Relaxed crystal structures

BaBe2P2 (I4/mmm), relaxed in LAK:
{"group": "I4/mmm", "cell": {"a": 3.759, "c": 13.055}, "sites": [["Ba", "2a", 0, 0, 0], ["Be", "4d", 0, 0.5, 0.25], ["P", "4e", 0, 0, 0.3449]]}

BeZnSi2P4 (I-4), relaxed in LAK:
{"group": "I-4", "cell": {"a": 5.284, "c": 10.416}, "sites": [["Be", "2a", 0, 0, 0], ["Zn", "2c", 0, 0.5, 0.25], ["Si", "2b", 0, 0, 0.5], ["Si", "2d", 0, 0.5, 0.75], ["P", "8g", 0.2364, 0.2552, 0.8807]]}

MgBeSi2P4 (I-4), relaxed in LAK:
{"group": "I-4", "cell": {"a": 5.382, "c": 10.476}, "sites": [["Mg", "2a", 0, 0, 0], ["Be", "2c", 0, 0.5, 0.25], ["Si", "2b", 0, 0, 0.5], ["Si", "2d", 0, 0.5, 0.75], ["P", "8g", 0.2302, 0.2348, 0.3664]]}

KBe4P3 (P4/mmm), relaxed in LAK:
{"group": "P4/mmm", "cell": {"a": 3.633, "c": 9.54}, "sites": [["K", "1a", 0, 0, 0], ["Be", "4i", 0, 0.5, 0.3527], ["P", "1b", 0, 0, 0.5], ["P", "2h", 0.5, 0.5, 0.2311]]}
